Relaxed structures: Im-3m Li(100) on P6/mmm YbSi2(11-21)

8 cells of Li(100) on 3 of YbSi2(11-21), with [010] along [1-100]; the film is strained by +0.2% and −0.4% in the plane and +0.2% along its normal. The learned potential PET-MAD placed the film on the substrate, for up to three pairs of terminations. DFT then relaxed up to 6 Å on each side of the interface, with the rest of the substrate held and the rest of the film rigid, and the same atoms of each slab alone.

The interface (Li56Si42Yb21), relaxed in r2SCAN+rVV10:
119
Lattice="-4.1364 5.5494 0 -9.0995 -11.0989 0 0 0 38.4" pbc="T T F"
Yb -12.208 -4.782 7.684
Yb -6.417 -4.782 7.684
Yb -4.762 0.768 7.684
Si -7.894 -7.367 8.28
Si -9.314 -5.455 8.286
Si -6.239 -1.818 8.28
Si -7.66 0.095 8.286
Si -1.869 0.095 8.286
Si -4.585 3.732 8.28
Yb -10.757 -8.019 9.272
Yb -9.102 -2.47 9.272
Yb -3.312 -2.47 9.272
Si -7.825 -8.698 10.225
Si -10.573 -5.021 10.226
Si -4.782 -5.021 10.226
Si -6.17 -3.149 10.225
Si -3.127 0.529 10.226
Si -4.516 2.4 10.225
Yb -7.741 -5.771 11.11
Yb -6.087 -0.221 11.11
Yb -0.296 -0.221 11.11
Si -9.249 -8.339 12.02
Si -10.63 -6.483 12.024
Si -7.595 -2.79 12.02
Si -8.976 -0.934 12.024
Si -3.185 -0.934 12.024
Si -5.94 2.76 12.02
Yb -10.478 -3.494 12.945
Yb -4.688 -3.494 12.945
Yb -3.033 2.056 12.945
Si -9.237 -9.763 13.847
Si -11.995 -6.063 13.847
Si -6.204 -6.063 13.847
Si -7.583 -4.213 13.847
Si -4.55 -0.514 13.847
Si -5.929 1.336 13.847
Yb -9.125 -6.791 14.721
Yb -1.676 -1.257 14.706
Yb -7.481 -1.244 14.716
Si -6.259 -7.507 15.644
Si -9.04 -3.835 15.599
Si -4.563 -1.987 15.624
Si -1.592 1.729 15.574
Si -2.938 3.602 15.641
Si -3.198 -3.867 15.664
Yb -11.911 -4.53 16.512
Yb -6.113 -4.504 16.49
Yb -4.457 1.011 16.503
Si -9.033 -5.234 17.449
Si -6.046 -1.544 17.363
Si -1.552 0.304 17.377
Si -4.377 3.926 17.421
Si -7.685 -7.16 17.459
Si -7.486 0.315 17.572
Yb -10.58 -7.84 18.156
Yb -8.927 -2.311 18.186
Yb -3.121 -2.244 18.194
Si -2.916 0.632 19.244
Li -7.159 -5.253 19.283
Si -10.56 -4.979 19.257
Si -6.106 -2.845 19.329
Li -5.383 -0.03 19.359
Si -4.319 2.598 19.378
Si -7.568 -8.41 19.51
Li -9.128 -10.931 19.586
Si -4.528 -4.643 19.686
Li -9.013 -6.519 20.694
Li -7.439 -1.163 20.798
Li -6.365 1.937 20.839
Li -2.194 2.357 21.012
Li -9.684 -3.599 21.195
Li -4.748 -2.029 21.477
Li -6.069 -6.521 21.575
Li -2.468 -0.229 21.646
Li -7.063 -3.736 21.696
Li -11.276 -5.893 21.83
Li -8.618 -8.83 21.962
Li -4.522 3.361 21.994
Li -3.951 -4.641 22.39
Li -5.051 0.578 23.469
Li -8.492 -6.066 23.606
Li -2.884 -2.177 23.846
Li -7.799 -1.594 23.764
Li -0.21 0.084 23.838
Li -2.091 2.805 23.824
Li -10.482 -3.413 23.89
Li -5.847 -4.156 24.155
Li -8.873 -8.671 25.579
Li -6.081 -6.59 25.579
Li -10.941 -5.896 25.579
Li -8.149 -3.815 25.579
Li -5.357 -1.734 25.579
Li -2.565 0.347 25.579
Li -7.426 1.04 25.579
Li -4.633 3.121 25.579
Li -8.514 -6.241 27.268
Li -5.722 -4.16 27.268
Li -10.582 -3.466 27.268
Li -2.93 -2.079 27.268
Li -7.79 -1.385 27.268
Li -0.138 0.002 27.268
Li -4.998 0.696 27.268
Li -2.206 2.777 27.268
Li -8.876 -8.663 28.948
Li -6.084 -6.582 28.948
Li -10.944 -5.889 28.948
Li -8.152 -3.808 28.948
Li -5.361 -1.726 28.948
Li -2.569 0.355 28.948
Li -7.429 1.048 28.948
Li -4.637 3.129 28.948
Li -8.518 -6.234 30.8
Li -5.726 -4.153 30.8
Li -10.586 -3.459 30.8
Li -2.934 -2.072 30.8
Li -7.794 -1.378 30.8
Li -0.142 0.009 30.8
Li -5.002 0.703 30.8
Li -2.211 2.784 30.8

The strained slab of Im-3m Li(100) alone (Li56), relaxed in r2SCAN+rVV10:
56
Lattice="-4.1364 5.5494 0 -9.0995 -11.0989 0 0 0 24" pbc="T T F"
Li -8.492 -6.202 6.778
Li -5.7 -4.121 6.778
Li -10.56 -3.427 6.778
Li -2.908 -2.04 6.778
Li -7.768 -1.346 6.778
Li -0.116 0.041 6.778
Li -4.976 0.735 6.778
Li -2.184 2.816 6.778
Li -8.85 -8.632 8.631
Li -6.058 -6.551 8.631
Li -10.918 -5.857 8.631
Li -8.126 -3.776 8.631
Li -5.334 -1.695 8.631
Li -2.543 0.386 8.631
Li -7.403 1.08 8.631
Li -4.611 3.161 8.631
Li -8.486 -6.208 10.312
Li -5.695 -4.128 10.312
Li -10.555 -3.434 10.312
Li -2.903 -2.046 10.312
Li -7.763 -1.353 10.312
Li -0.111 0.035 10.312
Li -4.971 0.728 10.312
Li -2.179 2.809 10.312
Li -8.847 -8.639 12.001
Li -6.055 -6.558 12.001
Li -10.915 -5.864 12.001
Li -8.123 -3.783 12.001
Li -5.331 -1.702 12.001
Li -2.539 0.379 12.001
Li -7.399 1.072 12.001
Li -4.607 3.154 12.001
Li -8.487 -6.209 13.689
Li -5.695 -4.128 13.689
Li -10.556 -3.434 13.689
Li -2.903 -2.047 13.689
Li -7.763 -1.353 13.689
Li -0.111 0.034 13.689
Li -4.972 0.728 13.689
Li -2.18 2.809 13.689
Li -8.85 -8.631 15.369
Li -6.058 -6.55 15.369
Li -10.918 -5.856 15.369
Li -8.126 -3.775 15.369
Li -5.334 -1.694 15.369
Li -2.542 0.387 15.369
Li -7.402 1.08 15.369
Li -4.611 3.161 15.369
Li -8.492 -6.202 17.222
Li -5.7 -4.121 17.222
Li -10.56 -3.427 17.222
Li -2.908 -2.04 17.222
Li -7.768 -1.346 17.222
Li -0.116 0.041 17.222
Li -4.976 0.735 17.222
Li -2.184 2.816 17.222

The interface (Li56Si42Yb21), relaxed in r2SCAN+rVV10:
119
Lattice="-4.1364 5.5494 0 -9.0995 -11.0989 0 0 0 38.4" pbc="T T F"
Si -7.785 -7.226 7.435
Si -9.162 -5.391 7.431
Si -6.131 -1.677 7.435
Si -7.508 0.158 7.431
Si -1.717 0.158 7.431
Si -4.476 3.873 7.435
Yb -10.772 -8.027 8.126
Yb -9.117 -2.478 8.126
Yb -3.326 -2.478 8.126
Si -7.918 -8.749 9.173
Si -10.649 -5.083 9.179
Si -4.858 -5.083 9.179
Si -6.264 -3.2 9.173
Si -3.204 0.467 9.179
Si -4.609 2.35 9.173
Yb -7.754 -5.776 10.206
Yb -6.099 -0.227 10.206
Yb -0.309 -0.227 10.206
Si -9.239 -8.34 11.054
Si -10.635 -6.472 11.055
Si -7.584 -2.791 11.054
Si -8.98 -0.923 11.055
Si -3.189 -0.923 11.055
Si -5.93 2.759 11.054
Yb -10.493 -3.504 11.978
Yb -4.703 -3.504 11.978
Yb -3.048 2.046 11.978
Si -9.237 -9.763 12.888
Si -11.995 -6.063 12.888
Si -6.204 -6.063 12.888
Si -7.583 -4.213 12.888
Si -4.55 -0.514 12.888
Si -5.929 1.336 12.888
Yb -9.1 -6.783 13.79
Yb -7.445 -1.233 13.79
Yb -1.654 -1.233 13.79
Si -9 -3.815 14.647
Si -6.238 -7.518 14.66
Si -3.209 -3.831 14.668
Si -4.578 -1.967 14.675
Si -1.554 1.712 14.674
Si -2.93 3.57 14.662
Yb -11.91 -4.539 15.566
Yb -6.103 -4.538 15.575
Yb -4.448 1 15.594
Si -7.656 -7.129 16.437
Si -9.055 -5.271 16.429
Si -5.987 -1.597 16.476
Si -7.362 0.279 16.484
Si -1.606 0.263 16.483
Si -4.333 3.946 16.465
Yb -8.89 -2.29 17.245
Yb -10.548 -7.843 17.258
Yb -3.08 -2.303 17.255
Si -7.755 -8.525 18.33
Si -10.42 -4.895 18.308
Si -4.605 -4.938 18.373
Si -6.012 -2.981 18.397
Si -2.935 0.565 18.446
Si -4.355 2.539 18.371
Yb -9.105 -11.089 18.932
Yb -7.507 -5.52 18.881
Yb -5.798 0.001 19.022
Li -10.08 -3.115 20.125
Li -4.052 -3.159 20.19
Li -2.486 2.357 20.262
Li -7.314 -2.646 20.606
Li -5.283 3.099 20.706
Li -8.586 -7.977 20.751
Li -10.478 -5.674 20.763
Li -5.064 -5.749 20.814
Li -3.01 -0.366 21.235
Li -8.995 -10.266 22.275
Li -7.964 -5.071 22.329
Li -6.973 -0.012 22.438
Li -5.341 -2.76 22.505
Li -10.143 -2.231 22.63
Li -4.507 1.557 22.647
Li -11.213 -7.453 22.68
Li -2.86 -3.003 23.762
Li -8.573 -7.551 23.919
Li -10.585 -4.764 23.911
Li -5.549 -5.278 23.997
Li -7.727 -2.555 24.027
Li -4.505 4.219 23.953
Li -2.129 1.288 24.089
Li -4.83 -0.617 24.25
Li -8.833 -9.919 25.771
Li -10.901 -7.145 25.771
Li -8.109 -5.064 25.771
Li -5.317 -2.982 25.771
Li -10.177 -2.289 25.771
Li -2.525 -0.901 25.771
Li -7.385 -0.208 25.771
Li -4.593 1.873 25.771
Li -8.473 -7.489 27.459
Li -5.681 -5.408 27.459
Li -10.542 -4.714 27.459
Li -2.89 -3.327 27.459
Li -7.75 -2.633 27.459
Li -4.958 -0.552 27.459
Li -2.166 1.529 27.459
Li -4.234 4.304 27.459
Li -8.836 -9.911 29.14
Li -10.904 -7.137 29.14
Li -8.112 -5.056 29.14
Li -5.32 -2.975 29.14
Li -10.181 -2.281 29.14
Li -2.529 -0.894 29.14
Li -7.389 -0.2 29.14
Li -4.597 1.881 29.14
Li -8.478 -7.482 30.992
Li -5.686 -5.401 30.992
Li -10.546 -4.707 30.992
Li -2.894 -3.32 30.992
Li -7.754 -2.626 30.992
Li -4.962 -0.545 30.992
Li -2.17 1.536 30.992
Li -4.239 4.311 30.992
